Relaxed point defects in ZnAsAl7Mn12Si11O48 (P1)

Each is one defect in a periodic cell, named by the atoms that it adds and removes. Nearby atoms may have rearranged, and its site needn't be the most stable one. Unless it was free, the lattice is the bulk crystal's, which may come from another functional.

One O vacancy (Al7AsMn12O47Si11Zn), relaxed in r2SCAN+U:
79
Lattice="3.3527 4.754 8.2409 10.1192 -0.0135 -0.0176 16.8528 9.5098 -0.0386" pbc="T T T"
Al 13.475 4.726 -0.009
Al 18.525 4.764 -0.034
O 20.298 8.491 0.048
Zn 16.77 9.456 -0.013
Al 21.93 9.48 -0.025
O 7.276 3.391 0.665
O 14.573 6.089 0.698
O 14.554 3.434 0.843
O 17.438 6.057 0.828
O 9.195 1.484 1.012
Si 7.588 1.818 1.046
Mn 10.865 3.057 1.023
Mn 21.062 6.544 1.023
Si 14.262 7.673 1.01
O 22.794 8.108 0.976
O 9.5 4.647 1.55
O 12.349 4.852 1.533
O 21.419 10.323 1.605
O 17.412 8.698 1.721
Mn 15.987 4.748 2.027
Si 17.719 7.121 2.046
Si 4.183 2.357 2.054
Mn 19.431 9.437 2.223
O 2.578 2.157 2.42
O 19.313 7.23 2.459
O 14.693 8.131 2.528
O 24.055 10.874 2.542
Mn 16.024 10.1 3.042
Si 9.255 4.151 3.101
Si 12.634 5.329 3.084
Mn 22.78 8.912 3.076
O 10.217 2.825 3.154
O 5.13 2.977 3.245
O 16.746 6.498 3.214
O 11.686 6.662 3.178
O 7.675 3.872 3.432
O 14.21 5.628 3.427
O 20.703 8.948 3.997
O 18.063 10.04 4.023
Al 10.114 7.1 4.135
Al 15.165 7.137 4.076
Al 23.587 11.883 4.08
Al 28.636 11.868 4.067
O 12.281 4.174 4.19
O 9.631 5.27 4.24
O 16.103 8.625 4.768
O 22.635 10.383 4.769
O 25.175 11.259 4.944
O 18.644 7.57 5.038
O 13.585 7.787 4.954
O 20.102 11.429 5.011
Mn 7.587 5.35 5.124
Si 17.678 8.892 5.135
Si 21.056 10.106 5.119
Mn 4.195 4.158 5.165
O 15.695 6.088 5.58
O 6.303 3.373 5.657
O 27.703 12.02 5.701
O 11.037 6.975 5.773
Si 12.63 7.158 6.142
Si 26.131 11.858 6.139
Mn 10.973 4.733 6.231
Mn 14.302 9.529 6.155
O 13.061 5.63 6.493
O 8.917 3.882 6.632
O 17.925 9.348 6.691
O 20.783 9.638 6.665
O 7.56 6.102 7.221
Mn 9.242 7.71 7.203
Mn 19.368 11.313 7.181
Si 22.757 12.456 7.155
O 21.178 12.845 7.172
As 15.91 6.325 7.323
O 12.867 8.253 7.348
O 15.75 10.762 7.344
O 23.045 10.884 7.548
O 15.651 8.075 7.593
O 18.46 13.131 8.056
O 10.014 5.792 8.176
